Relaxed structures: amorphous SiO2/HfO2 with an oxide layer of 75% Be and 25% Ba

Each slab has the added oxide between SiO2 below and HfO2 above. Learned potentials melted, quenched and relaxed it. DFT then relaxed only its middle, for up to 12 steps.

A slab (Ba2Be6Hf24O104Si24), relaxed in r2SCAN:
160
Lattice="10.5 0 0 0 10.5 0 0 0 28" pbc="T T F"
O 3.771 7.743 5.205
O 9.585 5.311 5.308
O 9.465 2.635 5.431
O 9.933 0.17 5.483
O 1.26 6.575 5.482
O 5.697 9.625 5.485
O 1.648 9.165 5.583
O 7.476 1.032 5.846
Si 2.315 7.725 5.901
O 9.752 8.157 5.861
Si 10.224 6.617 6.046
O 6.062 6.858 5.976
Si 5.131 8.196 5.992
Si 9.016 1.282 6.199
O 4.958 1.707 6.182
Si 9.757 3.975 6.236
Si 0.182 9.459 6.199
Si 6.038 0.501 6.308
O 5.662 4.224 6.55
O 0.708 3.971 6.954
Si 4.71 3.021 7.12
O 3.136 3.356 7.148
Si 5.891 5.716 7.15
O 8.655 4.036 7.425
O 2.402 7.455 7.511
O 9.818 6.382 7.618
O 4.741 8.423 7.563
O 9.345 1.273 7.82
O 0.458 9.829 7.775
O 6.136 0.165 7.868
Si 1.774 3.389 8.019
O 4.539 5.926 8.042
O 7.151 5.95 8.139
Si 8.667 5.42 8.259
Si 3.788 7.325 8.318
O 1.317 1.88 8.45
Si 0.189 0.711 8.608
O 5.104 2.772 8.664
O 1.978 4.277 9.271
Si 6.172 0.157 9.483
O 9.033 5.21 9.843
O 3.729 7.594 9.899
O 7.149 9.489 10.005
O 4.655 10.468 10.037
O 10.291 0.564 10.139
O 6.7 1.621 10.168
Si 5.641 2.918 10.18
O 0.835 6.278 10.34
O 9.276 7.865 10.296
O 6.286 4.367 10.602
O 2.067 9.877 10.63
Si 1.772 4.998 10.674
Si 9.8 6.396 10.757
O 6.994 6.994 10.932
Si 7.873 8.387 10.961
O 3.241 5.428 11.089
Si 3.578 9.897 11.107
Be 0.716 10.347 11.137
O 4.58 2.628 11.357
Ba 9.195 2.576 11.439
Si 3.684 7.032 11.479
O 0.992 3.974 11.651
Si 6.388 5.681 11.652
O 4.229 8.673 12.001
O 9.576 6.113 12.327
O 5.009 6.293 12.306
O 2.227 7.241 12.28
O 3.512 0.497 12.418
O 8.196 8.995 12.398
O 0.126 10.484 12.559
Si 4.018 2.066 12.765
Be 1.418 3.296 12.946
O 7.203 5.128 12.937
Be 9.456 9.489 13.154
O 2.907 3.106 13.293
Be 8.608 5.624 13.391
O 0.274 2.515 13.603
O 4.998 1.678 13.98
Hf 1.438 7.403 14.018
O 10.339 8.709 14.213
O 8.758 0.252 14.321
Hf 4.095 10.021 14.293
Hf 0.335 0.794 14.429
O 3.034 8.381 14.506
Ba 4.535 4.9 14.563
O 2.31 0.434 14.788
O 9.042 5.422 14.843
O 1.95 5.71 14.971
O 6.139 10.019 15.12
Si 7.742 10.161 15.414
Be 10.03 8.695 15.732
O 8.35 8.775 16.058
O 0.758 2.051 16.356
Si 8.847 5.135 16.398
O 0.417 7.546 16.501
O 3.965 9.861 16.514
O 0.314 10.029 16.493
O 7.662 0.708 16.724
O 3.933 1.848 16.651
O 3.656 6.867 16.776
Hf 2.181 0.559 16.87
Hf 1.774 6.019 16.949
O 7.931 3.892 17.018
Hf 5.589 0.583 17.069
O 7.779 6.27 17.069
O 10.289 4.884 17.189
O 5.181 4.428 17.546
O 2.239 4.268 17.822
Be 8.774 0.634 17.891
Hf 0.414 3.052 17.991
Hf 3.918 8.305 18.034
Hf 7.632 8.179 18.091
O 5.86 9.374 18.069
Hf 3.87 3.104 18.188
Hf 0.35 8.7 18.225
Hf 6.85 4.913 18.335
O 2.228 9.593 18.282
O 9.024 9.713 18.436
O 2.116 1.835 18.608
O 5.547 1.808 18.647
O 9.395 1.838 18.592
O 5.918 6.861 18.675
O 2.029 7.162 18.674
O 9.317 7.235 18.742
O 0.44 3.117 20.279
O 3.946 3.116 20.273
O 7.444 3.117 20.276
O 0.445 8.368 20.289
O 3.947 8.369 20.289
O 7.448 8.371 20.29
O 0.444 0.59 20.476
O 3.945 0.589 20.475
O 7.445 0.59 20.483
O 0.446 5.842 20.477
O 3.946 5.842 20.472
O 7.445 5.845 20.477
Hf 2.195 1.706 20.759
Hf 5.694 1.705 20.761
Hf 9.194 1.708 20.765
Hf 2.196 6.959 20.77
Hf 5.695 6.96 20.769
Hf 9.196 6.96 20.771
Hf 0.444 4.371 21.863
Hf 3.945 4.369 21.857
Hf 7.443 4.369 21.861
Hf 0.445 9.624 21.872
Hf 3.944 9.623 21.872
Hf 7.445 9.622 21.876
O 2.196 3.078 22.228
O 5.693 3.075 22.23
O 9.191 3.077 22.236
O 2.195 8.33 22.243
O 5.696 8.327 22.245
O 9.198 8.329 22.246
O 2.195 0.273 22.293
O 5.691 0.271 22.297
O 9.196 0.273 22.297
O 2.196 5.518 22.291
O 5.692 5.516 22.29
O 9.194 5.518 22.291

A slab (Ba2Be6Hf24O104Si24), relaxed in r2SCAN:
160
Lattice="10.5 0 0 0 10.5 0 0 0 28" pbc="T T F"
O 0.125 0.099 5.098
O 0.422 7.996 5.155
O 2.744 9.601 5.305
O 8.546 9.056 5.402
O 8.246 1.367 5.522
Si 1.164 9.407 5.564
O 7.656 3.997 5.707
O 8.871 6.288 5.665
Si 9.131 0.048 5.804
Si 9.46 7.758 5.885
O 6.388 6.367 6.242
O 4.395 0.877 6.255
O 4.925 8.612 6.319
Si 7.702 5.45 6.441
Si 7.792 2.586 6.512
Si 3.871 9.848 6.489
O 3.899 6.18 6.962
Si 5.206 7.167 7.003
O 3.931 3.467 7.066
O 6.352 2.299 7.166
O 1.158 9.436 7.175
Si 4.771 2.083 7.298
O 9.299 10.493 7.434
O 9.624 7.905 7.521
O 8.867 2.793 7.723
Si 3.706 4.853 7.898
O 7.91 5.144 8.047
Si 10.282 9.322 7.981
O 3.472 9.816 8.077
O 2.251 5.004 8.597
O 5.641 7.363 8.568
O 4.45 1.598 8.811
Si 8.786 3.986 8.834
O 10.233 4.619 9.108
O 4.803 4.944 9.097
Si 3.921 0.193 9.378
Si 1.211 4.293 9.608
O 0.029 9.3 9.564
O 1.365 2.668 9.698
Si 5.479 6.263 9.773
O 8.016 3.554 10.149
O 2.679 0.531 10.347
O 5.088 10.07 10.283
O 6.855 5.848 10.496
Si 1.613 1.584 10.886
O 1.376 4.848 11.138
O 4.609 6.707 11.087
Si 10.165 9.745 11.062
O 8.593 10.076 11.192
Si 7.407 4.554 11.28
O 0.39 0.671 11.378
Si 5.376 10.062 11.894
O 6.103 8.61 12.122
O 1.881 2.518 12.234
O 8.635 5.138 12.178
O 0.056 8.662 12.186
O 6.472 3.676 12.254
Si 8.119 0.524 12.42
O 6.504 0.627 12.389
O 8.656 2.015 12.412
Si 1.425 4.064 12.538
Si 5.237 7.297 12.475
O 4.067 10.305 12.736
Be 7.601 2.9 13.006
O 0.076 4.098 13.467
O 1.432 6.969 13.504
O 4.012 7.745 13.453
O 2.501 4.633 13.613
O 6.085 6.412 13.586
Si 9.062 4.721 13.682
Si 0.727 8.442 13.656
Be 3.419 9.352 13.759
O 8.729 10.412 13.816
O 1.832 9.55 13.959
O 8.057 3.618 14.311
Si 2.087 5.939 14.548
Ba 0.715 1.477 14.632
O 8.943 6.043 14.628
Be 7.351 6.631 14.715
Ba 5.141 3.728 14.795
O 10.152 8.336 14.926
O 7.051 8.283 15.113
Hf 5.057 7.583 15.302
O 4.195 9.37 15.251
O 3.495 6.02 15.388
O 3.095 1.47 15.538
Be 10.078 6.807 15.602
Hf 8.45 9.633 15.594
Be 3.995 0.258 15.825
O 1.041 5.941 15.79
O 6.628 6.028 15.988
O 7.211 0.62 16.128
O 1.211 2.958 16.907
O 9.621 0.369 16.955
O 9.36 6.868 17.046
O 6.638 3.537 17.125
O 4.498 0.514 17.244
O 9.165 3.635 17.15
O 4.429 7.247 17.226
O 3.839 3.828 17.308
Hf 7.961 5.274 17.335
Hf 7.994 1.937 17.418
Hf 2.85 5.8 17.488
Hf 2.78 1.857 17.581
O 1.934 10.297 17.909
O 1.886 7.629 18.07
Be 2.665 8.969 18.275
Hf 0.189 3.535 18.581
O 1.265 5.259 18.607
O 6.585 8.919 18.556
Hf 0.138 0.245 18.736
Hf 5.315 3.685 18.704
Hf 0.014 7.027 18.723
Hf 5.505 0.086 18.814
O 6.574 5.553 18.768
O 6.634 1.754 18.879
Hf 5.518 7.282 18.863
O 9.284 1.871 19.127
O 1.34 1.937 19.152
O 4.091 2.029 19.244
O 9.249 5.405 19.187
O 4.04 5.532 19.198
O 9.796 8.91 19.171
O 3.97 8.967 19.215
O 5.214 0.184 20.865
O 10.466 0.185 20.876
O 5.214 3.691 20.87
O 10.465 3.687 20.878
O 5.213 7.183 20.867
O 10.467 7.182 20.877
O 2.687 0.183 21.063
O 7.939 0.185 21.067
O 2.685 3.687 21.057
O 7.94 3.685 21.067
O 2.684 7.181 21.063
O 7.938 7.185 21.069
Hf 3.803 1.936 21.345
Hf 3.805 5.435 21.349
Hf 3.802 8.933 21.347
Hf 9.056 1.935 21.357
Hf 9.056 5.437 21.361
Hf 9.054 8.935 21.359
Hf 1.222 0.183 22.458
Hf 6.464 0.183 22.451
Hf 1.222 3.684 22.458
Hf 6.468 3.685 22.454
Hf 1.219 7.182 22.461
Hf 6.464 7.184 22.455
O 5.171 1.936 22.819
O 10.426 1.935 22.831
O 5.17 5.443 22.828
O 10.424 5.44 22.837
O 5.171 8.936 22.82
O 10.427 8.936 22.83
O 2.369 1.937 22.874
O 7.613 1.935 22.878
O 2.368 5.43 22.881
O 7.612 5.433 22.883
O 2.369 8.931 22.88
O 7.613 8.935 22.883

A slab (Ba2Be6Hf24O104Si24), relaxed in r2SCAN:
160
Lattice="10.5 0 0 0 10.5 0 0 0 28" pbc="T T F"
O 7.008 1.477 5.258
O 7.602 4.289 5.291
O 7.91 9.407 5.343
O 3.692 1.853 5.458
O 8.846 6.849 5.516
O 3.615 4.779 5.559
O 2.352 7.379 5.634
O 5.194 10.15 5.662
O 0.074 8.82 5.867
Si 6.789 10.482 5.902
Si 7.038 2.917 6.028
O 2.514 9.981 5.96
Si 9.007 8.393 6.069
Si 3.836 0.393 6.212
Si 3.943 3.288 6.213
Si 7.943 5.652 6.163
Si 2.973 6.073 6.381
Si 1.629 8.667 6.354
O 6.534 6.389 6.476
O 5.534 3.272 6.568
O 1.665 5.462 7.132
O 8.116 2.613 7.194
O 2.869 3.189 7.442
O 4.109 6.675 7.387
O 8.678 5.124 7.527
O 6.96 10.434 7.523
O 0.127 3.354 7.746
O 8.649 8.45 7.667
O 3.984 0.674 7.817
Si 5.672 6.67 7.807
Si 1.584 4.051 7.91
Si 9.042 3.619 8.042
O 1.655 8.47 7.981
Si 7.398 9.168 8.443
O 6.181 8.06 8.503
O 5.913 5.393 8.775
O 1.707 0.402 9.172
Si 3.336 0.516 9.252
Si 1.613 9.269 9.361
O 1.831 4.318 9.486
O 8.722 3.505 9.641
O 3.288 9.293 9.819
O 7.811 9.628 9.888
O 4.133 1.599 10.056
Si 5.427 5.486 10.331
O 4.572 6.89 10.429
O 0.595 8.728 10.432
O 4.668 4.101 10.529
O 9.097 1.23 10.809
Si 9.243 2.831 11.056
Si 1.593 4.171 11.102
Si 4.008 8.264 11.091
Si 4.172 2.747 11.221
O 0.259 3.269 11.25
Si 8.211 10.449 11.213
O 6.544 5.497 11.5
O 5.11 9.349 11.532
O 2.712 3.122 11.728
O 1.612 5.543 11.846
O 6.924 0.334 12.049
Si 0.228 8.979 12.036
O 9.145 9.43 12.085
O 5.331 2.118 12.21
O 2.9 7.942 12.152
Si 5.253 0.292 12.34
O 3.495 0.561 12.274
O 8.53 3.168 12.492
O 1.035 10.293 12.49
Be 1.798 6.795 12.749
O 0.352 7.675 12.927
Si 6.422 5.965 13.054
Si 2.191 0.607 13.249
O 6.295 7.531 13.17
Be 5.592 2.016 13.843
O 1.496 1.916 13.93
O 5.152 5.293 13.882
O 7.795 5.527 13.855
O 5.432 0.32 14.007
O 2.249 6.593 14.305
Hf 8.334 3.726 14.368
Ba 8.37 8.184 14.4
O 4.2 2.328 14.536
Ba 4.35 8.088 14.631
O 2.841 10.375 14.56
O 6.553 2.94 14.695
Be 4.171 0.795 14.933
Hf 4.804 4.01 15.329
O 0.008 9.026 15.395
O 10.051 3.508 15.471
Hf 1.132 7.332 15.662
Hf 1.308 2.588 15.768
O 2.888 3.825 16.08
Be 2.554 10.328 16.141
O 9.988 6.289 16.266
O 3.994 0.612 16.487
O 8.78 0.803 16.549
O 2.515 8.78 16.472
O 1.288 0.759 16.671
O 7.817 4.425 16.66
O 5.32 7.731 17.142
Hf 10.196 9.982 17.067
O 4.993 4.814 17.23
O 2.033 6.269 17.203
O 8.402 8.21 17.176
Hf 9.744 4.593 17.394
Be 9.609 7.239 17.649
O 0.994 3.657 17.723
Be 5.101 6.356 17.881
O 0.467 8.209 17.968
O 6.171 2.374 18.123
Hf 2.825 4.516 18.065
Hf 4.581 0.961 18.293
Hf 7.861 1.14 18.256
Hf 2.504 7.994 18.321
Hf 6.844 8.232 18.344
O 6.307 10.246 18.29
Hf 6.861 4.306 18.404
O 8.72 3.042 18.7
O 9.261 6.077 18.706
O 3.668 2.769 18.774
O 6.419 6.243 18.765
O 3.757 6.35 18.847
O 3.612 9.738 18.841
O 9.077 10.104 18.849
O 2.399 1.079 20.445
O 7.649 1.062 20.444
O 2.4 4.573 20.438
O 7.649 4.563 20.439
O 2.399 8.082 20.441
O 7.649 8.066 20.442
O 4.928 1.071 20.637
O 10.178 1.073 20.64
O 4.928 4.57 20.634
O 10.178 4.57 20.64
O 4.928 8.074 20.636
O 10.176 8.075 20.641
Hf 3.813 2.821 20.923
Hf 9.064 2.82 20.926
Hf 3.816 6.322 20.92
Hf 9.066 6.319 20.925
Hf 3.812 9.823 20.927
Hf 9.062 9.822 20.929
Hf 1.149 1.075 22.031
Hf 6.398 1.065 22.029
Hf 1.154 4.573 22.026
Hf 6.401 4.565 22.024
Hf 1.151 8.076 22.028
Hf 6.399 8.066 22.027
O 2.447 2.829 22.4
O 7.693 2.814 22.397
O 2.449 6.325 22.392
O 5.256 6.319 22.448
O 7.698 6.31 22.397
O 2.444 9.827 22.402
O 7.693 9.811 22.403
O 0.003 2.825 22.456
O 5.252 2.819 22.451
O 0.009 6.325 22.451
O 0.002 9.827 22.457
O 5.251 9.819 22.455

A slab (Ba2Be6Hf24O104Si24), relaxed in r2SCAN:
160
Lattice="10.5 0 0 0 10.5 0 0 0 28" pbc="T T F"
O 9.705 2.914 5.241
O 0.666 5.363 5.159
O 2.442 7.147 5.529
O 4.953 0.424 5.6
O 10.183 0.298 5.668
O 7.594 1.298 5.679
O 0.193 8.203 5.765
O 2.316 9.972 5.766
Si 9.18 1.547 6.018
Si 10.303 4.247 5.975
O 4.221 5.457 6.007
Si 0.956 6.766 5.982
O 5.508 2.968 6.135
O 4.506 8.368 6.227
Si 0.749 9.684 6.231
Si 6.073 1.426 6.282
O 6.653 5.391 6.272
Si 3.874 9.891 6.302
O 9.153 5.271 6.433
Si 3.725 6.947 6.465
Si 5.353 4.503 6.652
O 0.578 3.699 7.296
Si 7.882 5.614 7.278
O 9.308 1.839 7.616
O 0.909 6.389 7.582
O 6.154 0.969 7.847
O 7.91 7.113 7.928
O 0.769 9.697 7.864
O 3.804 10.355 7.866
O 3.369 6.848 8.061
O 5.13 4.514 8.273
Si 10.492 2.656 8.391
O 7.689 4.542 8.499
Si 4.909 0.551 8.816
O 1.204 1.643 8.769
Si 2.011 6.292 8.767
Si 1.004 0.061 9.217
Si 6.322 4.769 9.352
O 2.029 4.835 9.468
O 4.391 1.939 9.552
Si 7.915 7.112 9.575
O 10.165 3.533 9.695
O 1.603 7.401 9.896
O 6.511 6.297 9.983
O 5.389 10.071 10.002
O 2.219 9.929 10.111
O 10.152 10.399 10.147
O 9.102 6.204 10.197
O 8.131 8.573 10.19
Si 1.015 4.039 10.492
O 6.116 3.768 10.581
O 7.672 0.47 10.921
Si 4.928 2.668 10.916
Si 2.268 8.481 10.923
Si 8.834 9.866 10.905
O 1.605 2.763 11.2
Si 6.142 0.081 11.366
O 0.557 5.136 11.607
Si 9.622 5.859 11.685
O 3.523 7.745 11.686
O 5.538 1.503 11.832
O 3.97 3.518 11.88
Be 2.638 2.873 12.258
O 1.502 8.765 12.357
O 8.58 4.886 12.475
O 9.802 7.213 12.513
O 5.99 9.537 12.536
O 9.158 9.621 12.502
Ba 5.768 5.543 12.923
Be 2.596 7.803 12.954
Si 9.07 8.269 13.484
O 2.187 2.43 13.643
Ba 0.817 0.303 13.801
O 7.543 7.878 13.784
Be 6.54 9.026 13.812
O 10.046 3.211 14.055
Be 1.058 3.4 14.143
Si 8.96 4.423 14.053
O 2.62 7.126 14.334
O 4.449 1.357 14.625
O 9.753 5.734 14.638
O 7.495 4.281 14.677
O 1.949 4.495 14.797
O 9.88 8.693 14.841
O 4.903 4.496 15.064
O 3.208 9.531 15.107
O 5.966 9.564 15.181
Hf 3.489 3.067 15.279
Be 3.417 7.955 15.313
Si 4.575 10.457 15.312
Hf 0.997 6.081 15.377
O 1.992 2.228 16.427
Hf 6.434 4.007 16.458
O 7.349 2.241 16.554
O 4.052 7.765 16.696
O 1.144 7.705 16.783
O 4.685 2.859 16.924
O 0.484 5.104 17.037
O 7.994 7.824 16.956
Hf 9.797 8.932 16.957
O 4.566 10.466 16.975
O 0.772 10.356 17.186
O 8.248 4.739 17.31
Hf 6.582 9.396 17.347
Hf 2.62 9.416 17.388
O 8.422 10.358 17.383
Be 9.707 4.417 17.875
O 5.992 5.62 17.872
Hf 1.33 1.828 18.214
Hf 7.907 1.729 18.311
O 2.793 5.616 18.432
Hf 7.914 6.406 18.416
Hf 4.377 6.691 18.418
Hf 4.576 1.64 18.471
O 9.861 2.759 18.526
Hf 0.977 6.47 18.539
O 2.812 0.413 18.654
O 6.319 0.385 18.656
O 6.188 8.091 18.824
O 9.924 8.107 18.788
O 6.321 2.919 18.919
O 2.76 8.179 18.916
O 2.846 2.876 18.951
O 9.724 5.52 19.059
O 1.038 1.734 20.544
O 4.54 1.732 20.539
O 8.039 1.736 20.539
O 1.046 6.985 20.526
O 4.54 6.983 20.537
O 8.04 6.985 20.53
O 1.046 4.259 20.729
O 4.543 4.259 20.729
O 8.043 4.263 20.727
O 1.044 9.514 20.723
O 4.545 9.51 20.736
O 8.042 9.513 20.73
Hf 2.794 3.144 21.023
Hf 6.293 3.146 21.018
Hf 9.792 3.147 21.024
Hf 2.792 8.396 21.015
Hf 6.294 8.397 21.02
Hf 9.793 8.4 21.009
Hf 1.042 0.479 22.124
Hf 4.544 0.482 22.125
Hf 8.043 0.484 22.123
Hf 1.046 5.736 22.112
Hf 4.545 5.73 22.12
Hf 8.044 5.735 22.115
O 2.793 1.776 22.499
O 6.291 1.776 22.494
O 9.786 1.78 22.501
O 2.795 4.586 22.545
O 6.294 4.584 22.543
O 9.795 4.59 22.543
O 2.788 7.028 22.49
O 6.296 7.025 22.492
O 9.794 7.031 22.48
O 2.789 9.834 22.543
O 9.795 9.836 22.54
O 6.296 9.834 22.551

A slab (Ba2Be6Hf24O104Si24), relaxed in r2SCAN:
160
Lattice="10.5 0 0 0 10.5 0 0 0 28" pbc="T T F"
O 9.567 7.525 5.041
O 6.724 8.22 5.019
O 1.742 6.793 5.497
O 4.538 7.1 5.54
Si 8.147 7.855 5.809
Si 0.199 6.823 6.019
Si 5.357 8.448 5.958
O 7.968 3.675 6.189
O 10.166 5.298 6.269
Si 3.17 6.574 6.269
O 4.016 9.436 6.3
O 6.979 1.038 6.482
O 5.403 3.307 6.47
O 3.407 5.007 6.521
O 8.493 9.266 6.591
O 7.877 6.436 6.654
Si 6.842 2.643 6.817
Si 8.683 5.002 6.875
O 6.141 8.973 7.315
Si 7.304 10.127 7.302
Si 4.506 4.257 7.436
O 0.11 7.643 7.421
O 3.148 7.397 7.673
Si 3.329 9.028 7.748
O 1.824 9.548 7.998
O 5.345 5.358 8.35
O 6.963 2.756 8.427
O 3.683 3.305 8.447
O 8.854 4.557 8.448
Si 0.592 8.653 8.585
O 7.638 0.006 8.829
O 9.391 1.949 9.075
O 4.172 9.455 9.064
O 10.077 9.801 9.068
Si 8.316 3.196 9.236
Si 9.036 0.418 9.502
O 0.968 7.853 9.939
Si 5.326 5.732 9.965
Si 3.587 3.324 10.08
O 4.474 7.111 10.279
Si 4.918 8.696 10.284
O 6.547 8.599 10.4
O 2.15 3.891 10.577
O 4.684 4.408 10.648
O 3.813 1.823 10.652
O 6.792 6.035 10.651
O 7.926 3.221 10.792
O 8.99 7.51 10.781
O 8.635 0.323 11.074
Si 0.061 7.311 11.16
Si 7.419 7.477 11.175
O 0.324 5.724 11.269
O 4.486 9.722 11.458
Si 4.607 0.836 11.678
Be 7.494 1.958 11.654
Si 1.384 4.616 11.809
O 6.106 1.339 11.853
O 0.431 1.131 11.968
Si 9.476 0.716 12.434
O 0.449 3.61 12.618
O 0.442 7.961 12.583
O 7.345 7.609 12.781
Be 0.925 2.211 12.879
O 2.443 5.223 12.875
O 8.432 1.834 12.997
Ba 8.561 4.602 13.068
O 3.928 0.933 13.159
O 9.628 10.008 13.502
Si 0.415 9.051 13.795
O 1.883 9.754 13.8
O 1.686 1.848 14.143
Si 2.714 0.573 14.182
O 6.343 3.86 14.259
Si 2.296 5.209 14.518
Si 7.367 7.501 14.454
Ba 6.275 1.263 14.607
O 5.935 6.683 14.699
O 8.715 6.684 14.826
Be 4.535 7.383 14.902
O 0.779 5.501 14.957
O 3.528 6.193 14.972
O 3.066 3.819 15.113
O 7.215 8.942 15.204
O 0.182 8.41 15.252
Hf 5.051 4.659 15.37
O 4.205 8.761 15.35
Be 10.322 6.766 15.476
O 3.325 0.911 15.647
Be 2.355 2.379 15.556
O 1.37 2.312 16.773
O 5.63 3.041 16.785
O 9.013 0.026 17.022
O 5.56 0.32 17.023
O 8.802 2.714 17.076
O 5.742 5.532 17.055
O 0.287 6.916 17.069
Hf 3.874 9.465 17.103
O 8.949 5.135 17.198
Hf 7.208 9.502 17.181
O 1.835 9.943 17.317
Hf 10.494 9.056 17.416
Hf 0.138 3.85 17.451
O 1.996 4.779 17.506
Hf 7.256 4.042 17.594
O 8.504 8.131 17.75
O 5.698 8.397 17.932
O 3.377 7.636 18.052
Be 3.117 4.108 18.311
Hf 1.827 1.222 18.5
Hf 8.906 1.363 18.62
Hf 5.306 1.632 18.56
O 3.484 2.649 18.553
Hf 1.769 6.561 18.578
Hf 5.241 6.624 18.622
Hf 9.157 6.54 18.651
O 0.167 2.558 18.939
O 0.081 0.06 19.048
O 7.23 0.099 19.036
O 3.727 0.174 18.989
O 7.074 2.674 19.001
O 0.161 5.192 19.149
O 3.715 5.291 19.135
O 7.178 5.575 19.091
O 0.285 7.916 19.148
O 1.913 1.252 20.75
O 5.425 1.254 20.747
O 8.918 1.259 20.747
O 1.922 6.502 20.742
O 5.417 6.504 20.744
O 8.917 6.507 20.741
O 1.919 3.972 20.938
O 5.418 3.975 20.934
O 8.918 3.979 20.942
O 1.916 9.225 20.939
O 5.417 9.226 20.944
O 8.917 9.23 20.938
Hf 0.169 5.091 21.225
Hf 3.668 5.09 21.225
Hf 7.167 5.093 21.224
Hf 0.167 10.345 21.231
Hf 3.667 10.339 21.23
Hf 7.167 10.345 21.232
Hf 1.917 2.506 22.333
Hf 5.419 2.507 22.329
Hf 8.918 2.506 22.333
Hf 1.916 7.752 22.328
Hf 5.417 7.754 22.331
Hf 8.916 7.757 22.326
O 0.165 1.211 22.708
O 3.67 1.21 22.699
O 7.172 1.212 22.707
O 0.17 6.46 22.696
O 3.668 6.458 22.7
O 7.167 6.461 22.699
O 0.169 3.654 22.756
O 3.668 3.652 22.755
O 7.165 3.655 22.754
O 0.165 8.902 22.755
O 3.664 8.9 22.758
O 7.168 8.903 22.757

A slab (Ba2Be6Hf24O104Si24), relaxed in r2SCAN:
160
Lattice="10.5 0 0 0 10.5 0 0 0 28" pbc="T T F"
O 8.241 4.316 5.123
O 0.232 5.026 5.242
O 5.349 4.508 5.255
O 10.277 2.437 5.645
O 2.716 5.594 5.656
O 0.695 7.567 5.713
Si 9.689 3.949 5.829
Si 6.854 4.629 5.938
O 0.072 10.287 5.891
O 8.18 1.117 6.085
Si 1.188 6.043 6.06
O 2.595 9.152 6.072
Si 3.985 4.705 6.181
O 5.634 1.477 6.305
Si 9.772 1.103 6.443
O 3.477 3.138 6.42
O 6.851 6.189 6.448
Si 0.996 9.025 6.379
O 5.046 8.304 6.884
Si 7.044 1.832 7
Si 4.295 1.884 7.117
O 6.988 3.467 7.089
Si 3.743 9.258 7.221
O 3.729 0.395 7.434
O 4.532 5.652 7.432
Si 5.669 6.847 7.387
O 9.613 4.097 7.456
O 0.929 5.877 7.671
O 0.747 9.041 7.99
O 9.845 1.242 8.094
O 7.288 1.22 8.496
O 4.702 2.615 8.501
Si 10.188 5.199 8.494
O 3.22 8.6 8.614
O 8.946 6.193 8.779
O 6.398 7.083 8.812
Si 1.713 8.701 9.184
Si 8.691 1.014 9.291
O 2.6 3.826 9.345
Si 7.612 6.35 9.701
Si 3.92 3.016 9.808
O 0.196 4.568 9.882
O 7.1 4.846 10.022
O 8.447 10.133 10.163
O 3.492 1.603 10.483
Si 1.647 4.329 10.571
O 1.189 8.693 10.6
O 8.838 1.893 10.662
O 4.768 3.927 10.806
O 2.242 5.756 11.064
O 7.938 7.108 11.116
Si 6.188 4.505 11.332
Si 8.311 0.569 11.613
O 1.77 3.121 11.679
Si 2.674 1.774 11.935
Ba 4.637 9.7 11.865
O 1.948 0.37 12.081
O 5.963 5.914 12.099
O 6.818 0.744 12.233
O 6.846 3.493 12.358
Si 7.221 6.819 12.599
O 9.397 10.488 12.649
Si 2.264 6.129 12.674
Hf 0.777 9.292 12.68
O 2.111 7.748 12.875
O 3.923 1.823 12.96
O 6.527 8.204 13.117
O 0.972 5.235 13.18
O 3.562 5.67 13.451
Hf 5.761 2.396 13.577
O 9.993 8.136 13.625
O 8.098 6.177 13.778
O 0.628 2.59 14.449
O 4.705 9.581 14.394
Si 0.848 4.187 14.483
O 0.835 10.162 14.544
Be 3.58 4.639 14.584
Si 6.05 8.711 14.64
O 4.884 3.803 14.765
Hf 9.296 9.558 14.824
O 7.291 9.658 15.099
O 6.522 1.835 15.246
O 10.053 4.913 15.171
Si 8.501 5.417 15.203
O 2.219 4.431 15.275
O 7.525 4.185 15.388
O 5.821 7.492 15.63
Ba 1.314 7.173 15.655
Be 4.049 9.963 15.846
Hf 0.928 1.224 15.931
O 2.968 0.775 16.049
O 9.348 0.716 16.112
O 9.844 8.619 16.43
Hf 6.003 3.606 16.553
O 8.461 6.308 16.558
O 3.527 8.754 16.745
O 5.273 0.127 16.794
Hf 7.238 0.647 16.771
Be 4.225 1.238 16.847
O 3.351 6.068 17.068
O 4.281 2.688 17.291
Hf 4.931 7.187 17.398
O 0.895 2.713 17.554
O 6.116 5.291 17.649
O 1.052 0.004 17.717
O 7.131 2.362 17.824
O 7.741 9.649 17.941
O 0.593 5.268 17.993
Be 10.413 3.927 18.058
Hf 9.829 9.514 18.193
Hf 7.876 6.049 18.426
Hf 2.633 9.432 18.448
Hf 2.678 2.592 18.533
O 1.17 8.021 18.489
Hf 2.164 6.125 18.665
O 6.471 7.547 18.728
O 8.991 3.991 18.879
O 3.48 0.753 18.999
Be 8.248 2.373 19.016
O 9.14 0.94 19.077
O 3.29 4.332 19.119
O 3.742 7.722 19.077
O 8.932 7.78 19.086
Be 7.421 8.726 19.123
O 2.488 2.473 20.675
O 7.738 2.467 20.676
O 2.487 5.968 20.675
O 7.737 5.971 20.675
O 2.486 9.467 20.674
O 7.736 9.469 20.676
O 5.016 2.468 20.873
O 10.268 2.468 20.871
O 5.016 5.97 20.87
O 10.266 5.964 20.872
O 5.017 9.469 20.872
O 10.264 9.467 20.872
Hf 3.904 0.718 21.156
Hf 9.153 0.718 21.158
Hf 3.902 4.219 21.158
Hf 9.152 4.216 21.159
Hf 3.902 7.72 21.157
Hf 9.152 7.715 21.157
Hf 1.24 2.467 22.262
Hf 6.49 2.468 22.262
Hf 1.24 5.965 22.262
Hf 6.488 5.969 22.261
Hf 1.239 9.466 22.259
Hf 6.49 9.468 22.263
O 2.536 0.72 22.627
O 7.787 0.721 22.633
O 2.536 4.221 22.634
O 7.784 4.219 22.63
O 2.537 7.718 22.632
O 7.787 7.718 22.634
O 0.095 0.718 22.684
O 5.344 0.718 22.687
O 0.093 4.216 22.688
O 5.343 4.22 22.685
O 0.095 7.716 22.682
O 5.345 7.721 22.684
